Relaxed structures from a DFT study of Al on Si's site next to a vacancy of Si in Si (Fd-3m)

They can include metastable forms, forms that only their symmetry keeps from distorting, and reference structures, such as a clean host or a free molecule. Many lattices were held, and may come from another functional. Learned potentials proposed many of the starting structures, and made any amorphous part.

A supercell with the defect (1 Al and 214 Si atoms, charge -1, net moment 2 μB), relaxed in HSE06:
215
Lattice="16.3327 0 0 0 0 16.3327 0 -16.3327 0" pbc="T T T"
Si 0.678 -15.657 0.678
Si 6.115 -15.66 0.667
Si 11.566 -15.653 0.68
Si 3.395 -12.94 0.667
Si 8.844 -12.931 0.678
Si 14.291 -12.923 0.683
Si 0.678 -10.201 0.689
Si 6.124 -10.211 0.678
Si 11.571 -10.202 0.686
Si 3.402 -7.489 0.68
Si 8.852 -7.484 0.685
Si 14.297 -7.471 0.7
Si 0.68 -4.76 0.686
Si 6.131 -4.764 0.683
Si 11.584 -4.758 0.7
Si 3.399 -2.044 0.677
Si 8.854 -2.044 0.689
Si 14.296 -2.041 0.686
Si 4.76 -14.295 2.034
Si 10.209 -14.286 2.043
Si 15.653 -14.288 2.038
Si 2.042 -11.572 2.035
Si 7.488 -11.566 2.043
Si 12.937 -11.554 2.049
Si 4.769 -8.846 2.042
Si 2.045 -6.122 2.045
Si 7.5 -6.118 2.049
Si 4.767 -3.402 2.038
Si 2.04 -0.683 2.043
Si 7.483 -0.68 2.035
Si 12.932 -0.677 2.045
Si 10.218 -8.837 2.05
Si 15.664 -8.815 2.072
Si 12.954 -6.101 2.076
Si 10.24 -3.391 2.072
Si 15.661 -3.394 2.055
Si 3.402 -15.653 3.402
Si 8.845 -15.653 3.4
Si 14.29 -15.647 3.399
Si 0.679 -12.927 3.401
Si 6.122 -12.932 3.399
Si 11.571 -12.921 3.405
Si 3.401 -10.21 3.4
Si 8.852 -10.203 3.405
Si 14.297 -10.188 3.417
Si 6.134 -7.484 3.405
Si 11.582 -7.473 3.416
Si 3.408 -4.766 3.399
Si 8.866 -4.758 3.417
Si 0.685 -2.036 3.422
Si 6.128 -2.043 3.401
Si 0.683 -7.432 3.458
Si 14.318 -4.737 3.454
Si 11.623 -2.039 3.458
Si 2.041 -14.288 4.76
Si 7.486 -14.289 4.765
Si 12.93 -14.287 4.762
Si 4.766 -11.569 4.764
Si 10.216 -11.555 4.771
Si 15.654 -11.564 4.766
Si 2.045 -8.844 4.765
Si 7.5 -8.838 4.771
Si 12.953 -8.812 4.786
Si 4.768 -6.125 4.762
Si 10.243 -6.103 4.786
Si 2.053 -3.411 4.77
Si 7.491 -3.401 4.766
Si 4.767 -0.681 4.76
Si 10.211 -0.677 4.765
Si 15.644 -0.668 4.77
Si 15.702 -6.018 4.872
Si 13.037 -3.354 4.871
Si 0.684 -15.66 6.114
Si 6.12 -15.655 6.123
Si 11.563 -15.646 6.122
Si 3.4 -12.935 6.123
Si 8.848 -12.924 6.124
Si 14.292 -12.93 6.126
Si 0.68 -10.203 6.129
Si 6.131 -10.207 6.125
Si 11.582 -10.188 6.131
Si 3.409 -7.492 6.122
Si 8.866 -7.472 6.131
Si 6.125 -4.763 6.126
Si 3.396 -2.039 6.112
Si 8.851 -2.041 6.13
Si 14.317 -7.437 6.151
Si 11.618 -4.739 6.151
Si 0.705 -4.607 6.293
Si 14.448 -2.016 6.29
Si 4.71 -14.344 7.485
Si 10.204 -14.288 7.487
Si 15.646 -14.306 7.479
Si 2.037 -11.573 7.485
Si 7.478 -11.577 7.49
Si 12.934 -11.563 7.487
Si 4.767 -8.851 7.487
Si 10.239 -8.815 7.498
Si 15.661 -8.833 7.493
Si 2.059 -6.122 7.482
Si 7.491 -6.12 7.487
Si 13.036 -6.02 7.535
Si 4.75 -3.41 7.48
Si 10.222 -3.394 7.493
Si 1.883 -0.843 7.464
Si 7.481 -0.684 7.485
Si 12.931 -0.664 7.481
Al 0.007 -2.718 8.174
Si 3.297 -15.758 8.798
Si 8.842 -15.656 8.846
Si 6.094 -12.961 8.835
Si 0.672 -12.943 8.839
Si 11.565 -12.926 8.846
Si 3.399 -10.213 8.846
Si 8.854 -10.2 8.842
Si 14.295 -10.203 8.848
Si 6.128 -7.489 8.846
Si 11.622 -7.432 8.848
Si 8.852 -4.76 8.848
Si 6.112 -2.05 8.84
Si 14.273 -15.654 8.852
Si 0.686 -7.471 8.854
Si 3.4 -4.781 8.852
Si 14.451 -4.605 8.867
Si 11.584 -2.035 8.854
Si 1.883 -3.431 10.043
Si 15.624 -0.838 10.044
Si 2.016 -14.34 10.181
Si 7.467 -14.305 10.202
Si 12.924 -14.284 10.211
Si 4.75 -11.588 10.202
Si 10.202 -11.569 10.209
Si 15.652 -11.573 10.203
Si 7.485 -8.852 10.209
Si 2.04 -8.846 10.206
Si 12.933 -8.841 10.21
Si 4.77 -6.13 10.211
Si 10.213 -6.122 10.21
Si 15.65 -6.117 10.221
Si 7.481 -3.403 10.204
Si 12.938 -3.405 10.22
Si 4.714 -0.706 10.181
Si 10.208 -0.682 10.207
Si 0.631 -15.759 11.463
Si 6.089 -15.674 11.546
Si 3.38 -12.965 11.547
Si 3.295 -2.092 11.462
Si 11.564 -15.652 11.571
Si 8.833 -12.938 11.562
Si 14.288 -12.932 11.568
Si 0.678 -10.212 11.566
Si 6.116 -10.222 11.562
Si 11.567 -10.207 11.568
Si 3.403 -7.49 11.571
Si 8.847 -7.488 11.568
Si 14.292 -7.488 11.573
Si 0.688 -4.776 11.563
Si 6.122 -4.767 11.568
Si 11.567 -4.763 11.573
Si 8.842 -2.043 11.567
Si 14.279 -2.033 11.564
Si 4.751 -14.304 12.917
Si 10.199 -14.293 12.928
Si 15.649 -14.345 12.875
Si 2.036 -11.588 12.915
Si 7.481 -11.574 12.928
Si 12.931 -11.566 12.933
Si 4.762 -8.855 12.927
Si 10.21 -8.844 12.934
Si 15.653 -8.849 12.932
Si 2.044 -6.129 12.934
Si 7.488 -6.123 12.933
Si 12.931 -6.123 12.931
Si 4.709 -3.406 12.875
Si 10.205 -3.401 12.932
Si 15.646 -3.409 12.912
Si 2.016 -0.707 12.878
Si 7.466 -0.686 12.915
Si 12.925 -0.677 12.935
Si 3.379 -15.676 14.256
Si 8.832 -15.659 14.283
Si 14.288 -15.654 14.289
Si 0.669 -12.962 14.26
Si 6.115 -12.94 14.282
Si 11.564 -12.931 14.29
Si 3.396 -10.222 14.283
Si 8.845 -10.21 14.29
Si 14.291 -10.205 14.298
Si 0.68 -7.489 14.294
Si 6.124 -7.491 14.29
Si 11.573 -7.482 14.299
Si 3.401 -4.766 14.289
Si 8.85 -4.763 14.298
Si 14.293 -4.761 14.29
Si 0.672 -2.05 14.278
Si 6.093 -2.053 14.261
Si 11.566 -2.042 14.295
Si 2.036 -14.306 15.632
Si 7.48 -14.293 15.647
Si 4.762 -11.574 15.647
Si 15.655 -11.577 15.643
Si 2.042 -8.853 15.649
Si 2.038 -3.403 15.647
Si 7.478 -3.4 15.643
Si 4.749 -0.686 15.632
Si 10.202 -0.68 15.649
Si 15.652 -0.685 15.647
Si 12.931 -14.288 15.653
Si 10.209 -11.566 15.654
Si 7.489 -8.846 15.654
Si 12.938 -8.837 15.665
Si 4.767 -6.123 15.653
Si 10.218 -6.117 15.665
Si 15.654 -6.12 15.655
Si 12.935 -3.4 15.656

A supercell with the defect (1 Al and 214 Si atoms, charge -1), relaxed in HSE06:
215
Lattice="16.3327 0 0 0 0 16.3327 0 -16.3327 0" pbc="T T T"
Si 6.124 -15.656 0.668
Si 11.566 -15.653 0.679
Si 0.682 -15.649 0.673
Si 3.399 -12.931 0.668
Si 8.846 -12.931 0.678
Si 14.29 -12.922 0.682
Si 0.677 -10.199 0.688
Si 6.123 -10.208 0.678
Si 11.57 -10.206 0.689
Si 3.402 -7.489 0.679
Si 8.848 -7.485 0.689
Si 14.294 -7.48 0.699
Si 0.681 -4.761 0.683
Si 6.133 -4.765 0.683
Si 11.575 -4.761 0.698
Si 3.405 -2.04 0.673
Si 8.856 -2.045 0.688
Si 14.293 -2.041 0.683
Si 4.768 -14.286 2.029
Si 10.212 -14.286 2.045
Si 15.656 -14.283 2.036
Si 2.045 -11.563 2.036
Si 7.49 -11.565 2.042
Si 4.768 -8.843 2.045
Si 2.044 -6.122 2.045
Si 4.771 -3.398 2.036
Si 15.66 -3.394 2.049
Si 2.048 -0.674 2.032
Si 7.491 -0.677 2.036
Si 12.932 -0.678 2.044
Si 12.938 -11.556 2.055
Si 10.216 -8.838 2.052
Si 15.661 -8.82 2.072
Si 7.498 -6.117 2.055
Si 12.946 -6.109 2.067
Si 10.235 -3.394 2.072
Si 8.853 -15.653 3.405
Si 3.41 -15.644 3.391
Si 14.292 -15.644 3.392
Si 0.682 -12.921 3.398
Si 6.128 -12.927 3.4
Si 11.574 -12.924 3.41
Si 3.402 -10.202 3.405
Si 8.852 -10.203 3.407
Si 14.297 -10.188 3.423
Si 6.13 -7.48 3.41
Si 11.58 -7.474 3.417
Si 3.411 -4.763 3.392
Si 8.867 -4.758 3.423
Si 14.312 -4.742 3.437
Si 0.693 -2.029 3.401
Si 6.134 -2.04 3.398
Si 0.681 -7.434 3.451
Si 11.621 -2.041 3.452
Si 2.052 -14.278 4.75
Si 7.492 -14.285 4.765
Si 12.935 -14.294 4.768
Si 4.77 -11.562 4.765
Si 10.219 -11.555 4.773
Si 15.655 -11.565 4.77
Si 2.041 -8.836 4.771
Si 7.499 -8.836 4.773
Si 12.953 -8.809 4.791
Si 4.761 -6.12 4.768
Si 10.246 -6.101 4.791
Si 2.064 -3.395 4.755
Si 7.49 -3.4 4.77
Si 4.776 -0.67 4.75
Si 10.219 -0.681 4.771
Si 15.66 -0.658 4.755
Si 15.695 -6.02 4.857
Si 13.035 -3.359 4.857
Si 0.705 -15.657 6.102
Si 11.58 -15.661 6.132
Si 6.126 -15.649 6.12
Si 3.405 -12.929 6.12
Si 8.856 -12.925 6.127
Si 14.299 -12.937 6.131
Si 0.68 -10.2 6.132
Si 6.129 -10.199 6.127
Si 11.585 -10.189 6.133
Si 3.394 -7.474 6.132
Si 8.866 -7.469 6.133
Si 6.117 -4.755 6.131
Si 3.397 -2.017 6.102
Si 8.855 -2.042 6.132
Si 14.316 -7.429 6.155
Si 11.626 -4.739 6.155
Si 0.697 -4.589 6.252
Si 14.466 -2.025 6.253
Si 4.707 -14.348 7.481
Si 10.214 -14.296 7.487
Si 15.659 -14.318 7.476
Si 2.038 -11.574 7.484
Si 7.478 -11.577 7.488
Si 12.937 -11.569 7.487
Si 4.758 -8.841 7.487
Si 10.24 -8.814 7.499
Si 15.658 -8.83 7.495
Si 2.032 -6.096 7.481
Si 7.486 -6.118 7.487
Si 13.048 -6.007 7.549
Si 4.736 -3.396 7.476
Si 10.225 -3.397 7.495
Si 1.856 -0.866 7.462
Si 7.481 -0.684 7.485
Si 12.959 -0.69 7.48
Al 16.33 -2.724 8.161
Si 3.284 -15.771 8.783
Si 8.847 -15.659 8.845
Si 6.092 -12.963 8.833
Si 0.675 -12.947 8.837
Si 11.575 -12.936 8.845
Si 3.396 -10.208 8.845
Si 8.854 -10.2 8.844
Si 14.295 -10.203 8.848
Si 6.118 -7.48 8.845
Si 8.852 -4.76 8.848
Si 6.108 -2.047 8.837
Si 14.302 -15.681 8.851
Si 0.674 -7.458 8.856
Si 11.626 -7.429 8.851
Si 3.373 -4.753 8.852
Si 14.476 -4.579 8.87
Si 11.597 -2.048 8.856
Si 1.867 -3.418 10.08
Si 15.637 -0.855 10.08
Si 2.017 -14.348 10.177
Si 7.467 -14.307 10.199
Si 12.94 -14.303 10.2
Si 4.747 -11.588 10.199
Si 10.204 -11.578 10.206
Si 15.653 -11.577 10.2
Si 7.477 -8.851 10.206
Si 2.034 -8.84 10.202
Si 12.927 -8.848 10.212
Si 4.752 -6.115 10.2
Si 10.207 -6.127 10.212
Si 15.628 -6.12 10.23
Si 7.478 -3.402 10.2
Si 12.935 -3.427 10.23
Si 4.706 -0.705 10.177
Si 10.215 -0.688 10.201
Si 0.638 -15.756 11.476
Si 6.087 -15.675 11.541
Si 3.38 -12.968 11.541
Si 3.298 -2.085 11.476
Si 11.572 -15.657 11.564
Si 8.833 -12.941 11.559
Si 14.292 -12.941 11.562
Si 0.678 -10.212 11.562
Si 6.114 -10.221 11.559
Si 11.563 -10.215 11.567
Si 3.398 -7.483 11.564
Si 8.84 -7.492 11.567
Si 14.281 -7.498 11.582
Si 0.672 -4.786 11.578
Si 6.114 -4.763 11.562
Si 11.557 -4.774 11.582
Si 8.843 -2.044 11.562
Si 14.269 -2.05 11.577
Si 4.752 -14.302 12.915
Si 10.202 -14.296 12.922
Si 15.652 -14.343 12.881
Si 2.036 -11.589 12.91
Si 7.481 -11.574 12.925
Si 12.931 -11.575 12.927
Si 4.758 -8.852 12.922
Si 15.651 -8.856 12.935
Si 10.205 -8.85 12.933
Si 2.041 -6.133 12.94
Si 7.48 -6.124 12.927
Si 12.922 -6.132 12.941
Si 4.712 -3.403 12.881
Si 10.199 -3.404 12.934
Si 15.64 -3.415 12.932
Si 2.021 -0.702 12.896
Si 7.466 -0.686 12.91
Si 12.922 -0.681 12.94
Si 3.387 -15.668 14.265
Si 8.834 -15.66 14.277
Si 14.289 -15.655 14.288
Si 0.672 -12.957 14.26
Si 6.116 -12.938 14.28
Si 11.565 -12.934 14.287
Si 3.395 -10.22 14.277
Si 8.843 -10.212 14.29
Si 14.288 -10.213 14.296
Si 0.676 -7.493 14.296
Si 6.121 -7.49 14.287
Si 11.565 -7.49 14.303
Si 3.4 -4.766 14.288
Si 8.841 -4.767 14.296
Si 14.284 -4.77 14.3
Si 6.098 -2.05 14.26
Si 0.672 -2.05 14.284
Si 11.562 -2.046 14.296
Si 2.039 -14.297 15.634
Si 7.484 -14.292 15.643
Si 4.763 -11.57 15.644
Si 15.656 -11.577 15.645
Si 2.043 -8.855 15.65
Si 2.039 -3.403 15.649
Si 7.477 -3.399 15.645
Si 4.758 -0.683 15.634
Si 10.2 -0.679 15.649
Si 15.652 -0.683 15.649
Si 12.931 -14.288 15.653
Si 10.21 -11.568 15.654
Si 7.486 -8.845 15.654
Si 12.934 -8.846 15.664
Si 4.767 -6.124 15.653
Si 10.209 -6.121 15.664
Si 15.651 -6.127 15.659
Si 12.927 -3.404 15.659
